Relaxed crystal structures

LiW2O6 (Immm), relaxed in r2SCAN:
{"group": "Immm", "cell": {"a": 7.424, "b": 7.426, "c": 7.469}, "sites": [["Li", "2a", 0, 0, 0], ["Li", "2d", 0.5, 0, 0.5], ["W", "8k", 0.25, 0.25, 0.25], ["O", "8l", 0, 0.208, 0.2894], ["O", "8m", 0.301, 0, 0.2963], ["O", "8n", 0.2082, 0.198, 0]]}

CaTa2O6 (Immm), relaxed in r2SCAN:
{"group": "Immm", "cell": {"a": 7.722, "b": 7.734, "c": 7.876}, "sites": [["Ca", "2a", 0, 0, 0], ["Ca", "2d", 0.5, 0, 0.5], ["Ta", "8k", 0.25, 0.25, 0.25], ["O", "8l", 0, 0.2013, 0.2613], ["O", "8m", 0.2989, 0, 0.2679], ["O", "8n", 0.2152, 0.2309, 0]]}

BaNb2O6 (P-31m), relaxed in r2SCAN:
{"group": "P-31m", "cell": {"a": 5.352, "c": 5.664}, "sites": [["Ba", "1a", 0, 0, 0], ["Nb", "2d", "1/3", "2/3", 0.5], ["O", "6k", 0.3971, 0, 0.3017]]}

RaTa2O6 (P-31m), relaxed in r2SCAN:
{"group": "P-31m", "cell": {"a": 5.369, "c": 5.847}, "sites": [["Ra", "1a", 0, 0, 0], ["Ta", "2d", "1/3", "2/3", 0.5], ["O", "6k", 0.402, 0, 0.3069]]}
